Relaxed structures from a DFT study of S substituting for Si at the metastable form of the coincidence interface of C54 TiSi2(001) with N-terminated TiN(111)

They can include metastable forms and reference structures, such as a clean host or a free molecule. Learned potentials proposed many of the starting structures, and made any amorphous part.

A slab (N76SSi79Ti97, net moment 0.9 μB), relaxed in r2SCAN with the first 59 atoms held:
253
Lattice="11.873 4.1324 0 2.3153 12.3972 0 0 0 33.23" pbc="T T F"
Ti 6.681 12.847 12.448
Ti 1.513 0.639 12.522
Ti 5.979 2.877 12.541
Ti 7.616 5.262 12.514
Ti 4.733 5.464 12.549
Ti 12.098 7.407 12.549
Ti 9.21 7.651 12.517
Ti 6.356 7.856 12.505
Ti 3.435 8.077 12.505
Ti 7.928 10.238 12.548
Ti 5.11 10.427 12.481
Ti 3.102 3.053 12.57
Ti 10.534 5.026 12.566
Ti 1.791 5.681 12.616
Ti 10.799 10.035 12.579
Ti 2.23 10.663 12.608
Ti 12.423 12.433 12.615
Ti 9.538 12.677 12.582
Ti 11.206 15.053 12.567
N 4.486 2.087 13.59
N 1.609 2.26 13.645
N 10.602 6.675 13.614
N 7.726 6.929 13.596
N 1.984 7.333 13.628
N 6.113 4.529 13.705
N 6.452 9.472 13.668
N 5.291 12.108 13.702
N 9.004 4.4 13.827
N 9.258 9.31 13.815
N 3.703 9.65 13.781
N 10.833 11.763 13.75
N 7.948 11.984 13.769
N 2.391 12.278 13.806
N 9.711 14.342 13.759
N 12.093 9.033 13.856
N 12.606 14.183 13.867
N 3.217 4.712 14.22
N 4.814 7.095 14.188
Si 4.128 8.533 15.147
Ti 4.155 11.219 15.131
Si 6.618 12.36 15.052
Ti 9.077 11.016 15.167
Si 8.97 5.514 15.3
Ti 6.744 7.011 15.324
Ti 11.276 15.274 15.314
Si 1.839 1.852 15.378
Ti 4.311 2.91 15.352
Si 6.627 4.293 15.409
Si 4.253 5.746 15.351
Ti 11.431 7.12 15.373
Si 9.136 8.355 15.383
Si 6.536 9.832 15.397
Si 11.361 12.067 15.446
Si 13.204 13.62 15.448
Si 9.004 14.188 15.393
Si 11.645 4.557 15.455
Ti 1.834 7.019 15.526
Si 11.561 9.672 15.485
Si 1.997 4.238 15.583
N 4.492 2.131 6.512
N 1.606 2.35 6.52
N 8.991 4.295 6.523
N 6.107 4.516 6.523
N 3.222 4.738 6.53
N 10.604 6.695 6.522
N 7.722 6.906 6.512
N 4.834 7.121 6.518
N 1.954 7.342 6.543
N 12.217 9.093 6.538
N 9.342 9.304 6.518
N 6.456 9.517 6.503
N 3.566 9.732 6.517
N 10.96 11.694 6.539
N 8.079 11.915 6.509
N 5.188 12.133 6.5
N 2.306 12.348 6.519
N 12.568 14.083 6.536
N 9.697 14.304 6.526
Ti 2.987 1.401 7.331
Ti 11.981 5.747 7.349
Ti 9.1 5.964 7.343
Ti 6.218 6.186 7.342
Ti 7.836 8.576 7.332
Ti 4.951 8.792 7.333
Ti 9.45 10.969 7.347
Ti 6.569 11.188 7.318
Ti 3.688 11.401 7.332
Ti 8.185 13.583 7.337
Ti 7.484 3.575 7.351
Ti 4.6 3.794 7.351
Ti 1.721 4.011 7.361
Ti 3.334 6.402 7.363
Ti 10.717 8.356 7.354
Ti 2.071 9.008 7.37
Ti 12.329 10.752 7.383
Ti 11.067 13.358 7.368
Ti 12.682 15.75 7.355
N 1.493 0.676 8.874
N 5.998 2.849 8.876
N 3.106 3.077 8.881
N 10.494 5.024 8.886
N 7.62 5.236 8.879
N 4.72 5.457 8.894
N 1.838 5.677 8.906
N 12.101 7.426 8.886
N 9.222 7.636 8.881
N 6.335 7.842 8.867
N 3.453 8.063 8.886
N 10.834 10.031 8.91
N 7.962 10.245 8.868
N 5.069 10.464 8.858
N 2.19 10.673 8.89
N 12.447 12.419 8.912
N 9.579 12.639 8.892
N 6.693 12.863 8.865
N 11.199 15.027 8.9
Ti 4.495 2.157 10.019
Ti 1.605 2.348 10.043
Ti 9 4.295 10.035
Ti 10.609 6.686 10.037
Ti 7.711 6.892 10.023
Ti 4.83 7.116 10.023
Ti 9.339 9.3 10.031
Ti 6.45 9.513 10.016
Ti 3.571 9.724 10.036
Ti 8.079 11.912 10.008
Ti 5.183 12.124 9.986
Ti 9.697 14.315 10.037
Ti 6.108 4.52 10.07
Ti 3.227 4.74 10.069
Ti 1.956 7.326 10.096
Ti 12.222 9.088 10.064
Ti 10.96 11.697 10.091
Ti 2.311 12.333 10.059
Ti 12.584 14.076 10.069
N 6.578 11.177 11.229
N 2.993 1.411 11.26
N 7.504 3.576 11.299
N 4.599 3.806 11.309
N 1.727 4.014 11.32
N 12.001 5.738 11.29
N 9.12 5.966 11.294
N 6.206 6.178 11.291
N 3.331 6.391 11.327
N 10.719 8.375 11.299
N 7.827 8.576 11.267
N 4.96 8.772 11.256
N 2.069 9.005 11.328
N 9.433 10.984 11.322
N 3.706 11.385 11.295
N 11.064 13.375 11.332
N 8.192 13.594 11.264
N 12.706 15.745 11.328
N 12.322 10.753 11.353
Ti 3.024 9.059 17.393
Ti 7.817 9.078 17.428
Si 7.788 11.818 17.41
Ti 10.167 13.202 17.438
Ti 5.473 13.251 17.373
Si 7.786 3.537 17.548
Ti 5.461 4.99 17.485
Ti 10.212 4.951 17.462
Si 7.911 6.376 17.548
Si 5.429 7.713 17.492
Si 10.206 10.437 17.531
Si 5.447 10.575 17.468
Si 3.002 11.782 17.463
Si 12.569 14.669 17.53
Si 5.502 2.237 17.576
Si 0.786 2.273 17.609
Si 3.119 3.588 17.6
Si 3.148 6.332 17.565
Si 10.187 7.663 17.573
Ti 12.629 9.091 17.645
Si 12.51 11.77 17.698
Ti 0.719 0.799 19.637
Si 3.134 2.179 19.65
Si 10.251 6.329 19.645
Si 5.518 6.379 19.641
Si 3.05 7.721 19.642
Si 7.807 7.715 19.621
Ti 5.45 9.118 19.595
Si 3.094 10.474 19.587
Si 7.848 10.5 19.572
Si 10.153 11.818 19.636
Si 5.386 11.858 19.574
Ti 7.8 13.202 19.644
Si 0.699 3.542 19.724
Si 5.48 3.557 19.655
Si 10.161 3.584 19.655
Ti 3.106 4.97 19.709
Ti 7.849 4.951 19.669
Ti 10.216 9.082 19.679
Ti 12.555 13.248 19.7
Si 10.216 14.597 19.67
Si 12.624 10.484 19.752
Ti 9.03 7.042 21.746
Si 4.215 9.797 21.697
Si 8.957 9.809 21.74
Ti 6.608 11.171 21.716
Si 4.272 12.563 21.739
Ti 13.742 15.286 21.743
Ti 1.936 2.892 21.815
Ti 6.675 2.885 21.834
Si 4.35 4.19 21.759
Si 9.061 4.244 21.806
Si 1.824 5.59 21.839
Si 6.63 5.592 21.781
Si 11.395 5.649 21.787
Ti 4.267 6.982 21.799
Si 1.916 8.394 21.827
Si 6.675 8.434 21.751
Si 11.393 8.431 21.848
Ti 11.358 11.141 21.823
Si 9.053 12.566 21.795
Si 6.582 13.866 21.829
Si 11.328 13.869 21.895
Si 11.465 4.317 23.847
Si 4.468 8.515 23.772
Si 8.749 8.504 23.817
Si 1.882 1.448 23.93
Si 9.018 5.63 23.864
S 4.192 5.686 23.89
Ti 6.597 6.987 23.89
Si 6.637 9.827 23.939
Ti 9.006 11.118 23.923
Ti 4.245 11.155 23.873
Si 6.622 12.486 23.942
Si 13.677 13.968 23.87
Ti 4.281 2.951 24.003
Si 1.78 4.184 24.029
Ti 2.062 7.005 23.969
Ti 11.267 7.066 23.964
Si 11.64 9.724 24.001
Si 11.618 12.355 23.981
Si 8.725 13.775 23.973
Si 6.871 4.376 24.094
Ti 11.437 15.303 24.083
Si 3.289 9.227 25.686
Si 10.026 9.23 25.661
Si 10.068 12.792 25.653
Si 8.831 7.134 25.827
Ti 5.167 5.155 25.927
Si 0.946 2.256 26.009
Ti 10.481 5.177 25.959
Si 5.379 7.885 26.035
Si 5.57 10.453 26.032
Ti 5.377 13.182 26.029
Ti 7.059 2.811 26.083
Ti 12.571 13.438 26.06
Si 2.723 3.865 26.229
Si 4.658 2.674 26.654
Si 11.702 15.556 26.861

A slab (N76SSi79Ti97, net moment 1.3 μB), relaxed in r2SCAN with the first 59 atoms held:
253
Lattice="11.873 4.1324 0 2.3153 12.3972 0 0 0 33.23" pbc="T T F"
Ti 6.681 12.847 12.448
Ti 1.513 0.639 12.522
Ti 5.979 2.877 12.541
Ti 7.616 5.262 12.514
Ti 4.733 5.464 12.549
Ti 12.098 7.407 12.549
Ti 9.21 7.651 12.517
Ti 6.356 7.856 12.505
Ti 3.435 8.077 12.505
Ti 7.928 10.238 12.548
Ti 5.11 10.427 12.481
Ti 3.102 3.053 12.57
Ti 10.534 5.026 12.566
Ti 1.791 5.681 12.616
Ti 10.799 10.035 12.579
Ti 2.23 10.663 12.608
Ti 12.423 12.433 12.615
Ti 9.538 12.677 12.582
Ti 11.206 15.053 12.567
N 4.486 2.087 13.59
N 1.609 2.26 13.645
N 10.602 6.675 13.614
N 7.726 6.929 13.596
N 1.984 7.333 13.628
N 6.113 4.529 13.705
N 6.452 9.472 13.668
N 5.291 12.108 13.702
N 9.004 4.4 13.827
N 9.258 9.31 13.815
N 3.703 9.65 13.781
N 10.833 11.763 13.75
N 7.948 11.984 13.769
N 2.391 12.278 13.806
N 9.711 14.342 13.759
N 12.093 9.033 13.856
N 12.606 14.183 13.867
N 3.217 4.712 14.22
N 4.814 7.095 14.188
Si 4.128 8.533 15.147
Ti 4.155 11.219 15.131
Si 6.618 12.36 15.052
Ti 9.077 11.016 15.167
Si 8.97 5.514 15.3
Ti 6.744 7.011 15.324
Ti 11.276 15.274 15.314
Si 1.839 1.852 15.378
Ti 4.311 2.91 15.352
Si 6.627 4.293 15.409
Si 4.253 5.746 15.351
Ti 11.431 7.12 15.373
Si 9.136 8.355 15.383
Si 6.536 9.832 15.397
Si 11.361 12.067 15.446
Si 13.204 13.62 15.448
Si 9.004 14.188 15.393
Si 11.645 4.557 15.455
Ti 1.834 7.019 15.526
Si 11.561 9.672 15.485
Si 1.997 4.238 15.583
N 4.492 2.131 6.512
N 1.606 2.35 6.519
N 8.991 4.295 6.523
N 6.107 4.516 6.523
N 3.222 4.738 6.53
N 10.604 6.695 6.522
N 7.722 6.906 6.512
N 4.834 7.121 6.518
N 1.954 7.342 6.542
N 12.217 9.093 6.538
N 9.342 9.304 6.518
N 6.456 9.517 6.503
N 3.566 9.732 6.517
N 10.96 11.694 6.539
N 8.079 11.915 6.509
N 5.188 12.133 6.5
N 2.306 12.348 6.519
N 12.568 14.083 6.536
N 9.697 14.304 6.526
Ti 2.987 1.401 7.331
Ti 11.981 5.747 7.349
Ti 9.1 5.964 7.343
Ti 6.218 6.186 7.342
Ti 7.836 8.576 7.332
Ti 4.951 8.792 7.333
Ti 9.45 10.969 7.347
Ti 6.569 11.188 7.317
Ti 3.688 11.401 7.332
Ti 8.185 13.583 7.337
Ti 7.484 3.576 7.351
Ti 4.6 3.795 7.351
Ti 1.721 4.011 7.361
Ti 3.334 6.402 7.363
Ti 10.717 8.356 7.354
Ti 2.071 9.008 7.37
Ti 12.33 10.752 7.383
Ti 11.067 13.358 7.368
Ti 12.682 15.75 7.355
N 1.493 0.676 8.874
N 5.998 2.849 8.876
N 3.106 3.077 8.881
N 10.494 5.024 8.886
N 7.62 5.236 8.879
N 4.72 5.457 8.894
N 1.838 5.677 8.906
N 12.101 7.426 8.885
N 9.222 7.636 8.881
N 6.335 7.842 8.867
N 3.452 8.063 8.886
N 10.834 10.031 8.91
N 7.962 10.245 8.867
N 5.069 10.464 8.857
N 2.19 10.673 8.89
N 12.447 12.419 8.912
N 9.579 12.639 8.891
N 6.693 12.863 8.865
N 11.199 15.027 8.9
Ti 4.495 2.158 10.019
Ti 1.605 2.348 10.042
Ti 9 4.295 10.035
Ti 10.61 6.686 10.038
Ti 7.711 6.893 10.023
Ti 4.83 7.116 10.024
Ti 9.338 9.3 10.03
Ti 6.451 9.513 10.017
Ti 3.571 9.724 10.035
Ti 8.079 11.912 10.008
Ti 5.183 12.124 9.986
Ti 9.697 14.315 10.037
Ti 6.108 4.52 10.07
Ti 3.227 4.74 10.069
Ti 1.955 7.325 10.095
Ti 12.222 9.089 10.064
Ti 10.96 11.697 10.091
Ti 2.311 12.333 10.059
Ti 12.584 14.076 10.069
N 6.578 11.177 11.228
N 2.993 1.411 11.259
N 7.504 3.576 11.299
N 4.599 3.806 11.309
N 1.727 4.014 11.32
N 12.001 5.738 11.29
N 9.12 5.966 11.294
N 6.207 6.177 11.291
N 3.331 6.391 11.327
N 10.719 8.376 11.299
N 7.827 8.576 11.267
N 4.96 8.772 11.255
N 2.069 9.005 11.328
N 9.433 10.984 11.322
N 3.706 11.385 11.295
N 11.063 13.375 11.332
N 8.192 13.595 11.264
N 12.706 15.745 11.328
N 12.322 10.753 11.353
Ti 3.027 9.069 17.393
Ti 7.819 9.086 17.427
Si 7.781 11.813 17.423
Ti 10.166 13.198 17.433
Ti 5.476 13.25 17.388
Si 7.788 3.538 17.54
Ti 5.463 4.994 17.488
Ti 10.213 4.952 17.454
Si 7.917 6.385 17.534
Si 5.43 7.725 17.497
Si 10.206 10.438 17.532
Si 5.46 10.585 17.488
Si 3.007 11.786 17.483
Si 12.574 14.673 17.52
Si 5.503 2.241 17.584
Si 0.789 2.26 17.623
Si 3.12 3.589 17.599
Si 3.149 6.336 17.563
Si 10.191 7.668 17.574
Ti 12.63 9.084 17.647
Si 12.511 11.758 17.689
Si 10.185 3.577 19.634
Ti 7.842 4.958 19.643
Si 10.27 6.322 19.628
Si 3.042 7.73 19.636
Si 7.79 7.721 19.599
Ti 5.435 9.12 19.619
Si 3.128 10.48 19.625
Si 7.844 10.5 19.603
Si 5.383 11.848 19.629
Si 10.126 11.82 19.64
Si 10.212 14.594 19.643
Ti 0.741 0.795 19.679
Si 3.125 2.193 19.653
Si 0.702 3.546 19.742
Si 5.446 3.568 19.668
Ti 3.114 4.978 19.704
Si 5.513 6.385 19.651
Ti 10.21 9.085 19.684
Si 12.62 10.48 19.742
Ti 7.797 13.203 19.657
Ti 12.56 13.247 19.669
Si 9.053 4.244 21.733
Ti 9.037 7.063 21.686
Si 6.695 8.418 21.744
Si 4.258 1.533 21.789
Ti 1.927 2.892 21.841
Ti 6.689 2.902 21.8
Si 4.324 4.272 21.832
Si 1.893 5.642 21.837
Si 6.652 5.611 21.811
Si 11.413 5.669 21.813
Ti 4.269 7.029 21.771
Si 1.908 8.425 21.804
Si 4.252 9.766 21.826
Si 8.958 9.768 21.819
Ti 6.627 11.148 21.782
Ti 11.347 11.142 21.794
Si 9.038 12.558 21.838
Si 11.314 13.839 21.812
Ti 13.746 15.307 21.752
Si 11.397 8.441 21.856
Si 4.265 12.561 21.875
Si 9.051 5.674 23.681
Si 1.75 4.348 23.905
Si 11.265 4.306 23.894
Si 4.436 5.655 23.878
Si 4.468 8.412 23.904
Si 8.904 8.381 23.862
Si 11.55 12.427 23.923
Si 6.705 12.655 23.905
Si 13.681 13.983 23.855
Ti 11.4 15.247 23.928
Si 1.924 1.559 23.998
Ti 4.31 2.915 24.024
Ti 6.687 6.961 23.996
Ti 1.986 7.074 23.97
Ti 11.319 7.05 24.023
Si 6.641 9.624 23.976
Si 11.524 9.767 23.954
Ti 4.31 11.15 24.031
Ti 9.019 11.098 24.036
Si 8.882 13.99 24.004
Si 6.833 4.226 24.07
Si 3.161 9.203 25.635
Si 2.901 5.38 25.693
Si 10.191 9.002 25.679
Si 10.01 12.779 25.707
Si 0.605 0.371 25.835
Si 6.923 11.215 25.755
Ti 8.362 5.375 25.96
Ti 12.519 13.397 26.012
Ti 5.44 4.882 26.052
Ti 5.398 13.208 26.068
Ti 7.706 2.874 26.294
Si 12.533 15.89 26.305
Si 5.278 2.219 26.49
Si 3.231 3.255 26.569
S 6.648 6.852 26.568

A slab (N76Si80Ti97, net moment 0.5 μB), relaxed in r2SCAN with the first 59 atoms held:
253
Lattice="11.873 4.1324 0 2.3153 12.3972 0 0 0 33.23" pbc="T T F"
Ti 6.681 12.847 12.448
Ti 1.513 0.639 12.522
Ti 5.979 2.877 12.541
Ti 7.616 5.262 12.514
Ti 4.733 5.464 12.549
Ti 12.098 7.407 12.549
Ti 9.21 7.651 12.517
Ti 6.356 7.856 12.505
Ti 3.435 8.077 12.505
Ti 7.928 10.238 12.548
Ti 5.11 10.427 12.481
Ti 3.102 3.053 12.57
Ti 10.534 5.026 12.566
Ti 1.791 5.681 12.616
Ti 10.799 10.035 12.579
Ti 2.23 10.663 12.608
Ti 12.423 12.433 12.615
Ti 9.538 12.677 12.582
Ti 11.206 15.053 12.567
N 4.486 2.087 13.59
N 1.609 2.26 13.645
N 10.602 6.675 13.614
N 7.726 6.929 13.596
N 1.984 7.333 13.628
N 6.113 4.529 13.705
N 6.452 9.472 13.668
N 5.291 12.108 13.702
N 9.004 4.4 13.827
N 9.258 9.31 13.815
N 3.703 9.65 13.781
N 10.833 11.763 13.75
N 7.948 11.984 13.769
N 2.391 12.278 13.806
N 9.711 14.342 13.759
N 12.093 9.033 13.856
N 12.606 14.183 13.867
N 3.217 4.712 14.22
N 4.814 7.095 14.188
Si 4.128 8.533 15.147
Ti 4.155 11.219 15.131
Si 6.618 12.36 15.052
Ti 9.077 11.016 15.167
Si 8.97 5.514 15.3
Ti 6.744 7.011 15.324
Ti 11.276 15.274 15.314
Si 1.839 1.852 15.378
Ti 4.311 2.91 15.352
Si 6.627 4.293 15.409
Si 4.253 5.746 15.351
Ti 11.431 7.12 15.373
Si 9.136 8.355 15.383
Si 6.536 9.832 15.397
Si 11.361 12.067 15.446
Si 13.204 13.62 15.448
Si 9.004 14.188 15.393
Si 11.645 4.557 15.455
Ti 1.834 7.019 15.526
Si 11.561 9.672 15.485
Si 1.997 4.238 15.583
N 4.492 2.131 6.512
N 1.606 2.35 6.519
N 8.991 4.295 6.523
N 6.107 4.516 6.523
N 3.222 4.738 6.53
N 10.604 6.695 6.522
N 7.722 6.906 6.512
N 4.834 7.121 6.518
N 1.954 7.342 6.542
N 12.217 9.093 6.538
N 9.342 9.304 6.518
N 6.456 9.517 6.503
N 3.566 9.732 6.517
N 10.96 11.694 6.539
N 8.079 11.915 6.509
N 5.188 12.133 6.5
N 2.307 12.348 6.519
N 12.568 14.083 6.536
N 9.697 14.304 6.526
Ti 2.987 1.401 7.331
Ti 11.981 5.747 7.349
Ti 9.1 5.964 7.343
Ti 6.218 6.186 7.342
Ti 7.836 8.576 7.332
Ti 4.951 8.792 7.333
Ti 9.45 10.969 7.347
Ti 6.569 11.188 7.318
Ti 3.688 11.401 7.332
Ti 8.185 13.583 7.337
Ti 7.484 3.576 7.351
Ti 4.6 3.795 7.351
Ti 1.721 4.011 7.361
Ti 3.334 6.402 7.363
Ti 10.717 8.356 7.354
Ti 2.071 9.008 7.37
Ti 12.329 10.752 7.383
Ti 11.067 13.358 7.368
Ti 12.682 15.75 7.355
N 1.493 0.676 8.874
N 5.998 2.849 8.876
N 3.105 3.077 8.881
N 10.494 5.024 8.886
N 7.62 5.236 8.879
N 4.72 5.457 8.894
N 1.838 5.677 8.906
N 12.101 7.426 8.885
N 9.222 7.636 8.881
N 6.335 7.842 8.867
N 3.453 8.063 8.886
N 10.834 10.031 8.91
N 7.962 10.245 8.868
N 5.069 10.464 8.858
N 2.19 10.673 8.89
N 12.447 12.419 8.912
N 9.579 12.639 8.891
N 6.693 12.863 8.865
N 11.199 15.027 8.9
Ti 4.495 2.158 10.02
Ti 1.605 2.348 10.042
Ti 9 4.295 10.035
Ti 10.61 6.686 10.038
Ti 7.711 6.893 10.024
Ti 4.83 7.116 10.024
Ti 9.339 9.3 10.03
Ti 6.451 9.513 10.017
Ti 3.571 9.724 10.035
Ti 8.079 11.912 10.007
Ti 5.183 12.124 9.986
Ti 9.697 14.315 10.037
Ti 6.108 4.52 10.07
Ti 3.228 4.74 10.069
Ti 1.956 7.325 10.095
Ti 12.222 9.088 10.064
Ti 10.96 11.697 10.091
Ti 2.311 12.332 10.06
Ti 12.584 14.076 10.069
N 6.578 11.177 11.228
N 2.993 1.411 11.26
N 7.504 3.576 11.299
N 4.599 3.806 11.309
N 1.727 4.014 11.32
N 12.001 5.738 11.29
N 9.12 5.966 11.294
N 6.207 6.178 11.291
N 3.331 6.391 11.327
N 10.719 8.376 11.298
N 7.827 8.576 11.267
N 4.96 8.772 11.256
N 2.068 9.005 11.328
N 9.433 10.984 11.322
N 3.706 11.385 11.295
N 11.063 13.375 11.332
N 8.192 13.595 11.263
N 12.706 15.745 11.328
N 12.323 10.753 11.353
Ti 3.026 9.07 17.391
Ti 7.819 9.084 17.428
Si 7.784 11.806 17.427
Ti 10.166 13.194 17.439
Ti 5.477 13.251 17.381
Si 7.789 3.534 17.538
Ti 5.461 4.993 17.481
Ti 10.214 4.955 17.456
Si 7.916 6.384 17.536
Si 5.43 7.724 17.49
Si 10.208 10.43 17.545
Si 5.459 10.587 17.482
Si 3.007 11.789 17.475
Si 12.573 14.677 17.521
Si 5.498 2.239 17.582
Si 0.787 2.267 17.622
Si 3.119 3.589 17.596
Si 3.15 6.338 17.559
Si 10.191 7.672 17.582
Ti 12.632 9.086 17.65
Si 12.507 11.754 17.697
Si 3.116 2.191 19.645
Si 10.175 3.582 19.638
Ti 7.844 4.957 19.641
Si 10.265 6.326 19.643
Si 5.51 6.385 19.632
Si 3.042 7.729 19.63
Si 7.801 7.717 19.606
Ti 5.441 9.122 19.604
Si 3.123 10.483 19.616
Si 7.862 10.489 19.608
Si 5.381 11.853 19.613
Si 10.217 14.595 19.646
Ti 0.735 0.795 19.666
Si 0.695 3.545 19.746
Si 5.447 3.572 19.659
Ti 3.102 4.979 19.694
Ti 10.213 9.078 19.711
Si 10.141 11.811 19.66
Ti 7.804 13.197 19.652
Ti 12.561 13.251 19.672
Si 12.62 10.481 19.761
Ti 9.031 7.06 21.717
Si 6.702 8.44 21.722
Ti 13.749 15.304 21.744
Si 4.254 1.509 21.762
Ti 1.928 2.901 21.843
Ti 6.68 2.897 21.793
Si 4.321 4.286 21.792
Si 9.053 4.281 21.758
Si 6.643 5.613 21.779
Si 11.409 5.664 21.815
Ti 4.276 7.041 21.76
Si 1.915 8.428 21.8
Si 4.248 9.803 21.776
Ti 11.363 11.141 21.837
Ti 6.626 11.158 21.761
Si 9.047 12.548 21.847
Si 11.329 13.846 21.827
Si 1.888 5.619 21.855
Si 11.407 8.428 21.896
Si 8.973 9.765 21.863
Si 4.26 12.56 21.863
Si 9.081 5.655 23.77
Ti 4.343 2.899 23.917
Si 11.245 4.285 23.859
Si 4.339 5.662 23.856
Ti 6.651 6.988 23.901
Si 4.502 8.437 23.855
Si 8.866 8.359 23.941
Si 1.837 9.838 23.853
Si 6.696 12.642 23.919
Ti 11.37 15.262 23.936
Si 1.935 1.568 23.956
Si 6.796 4.284 24.026
Ti 1.957 7.075 23.959
Si 6.665 9.689 23.956
Si 11.553 9.737 23.998
Ti 4.285 11.149 24.031
Si 11.557 12.462 23.963
Si 8.868 13.969 24.004
Si 1.863 4.327 24.056
Ti 11.337 7.025 24.076
Ti 9.02 11.117 24.069
Si 3.207 8.872 25.744
Si 10.188 9.009 25.719
Si 10.057 12.884 25.73
Si 0.513 0.482 25.819
Si 6.754 11.19 25.783
Si 3.06 5.95 25.898
Ti 7.998 5.614 25.977
Si 5.235 7.382 26.049
Ti 12.581 13.607 26.002
Si 3 3.488 26.121
Ti 5.386 4.866 26.051
Ti 5.326 13.27 26.06
Ti 7.541 2.992 26.268
Si 10.023 3.772 26.262
Si 5.07 2.273 26.442
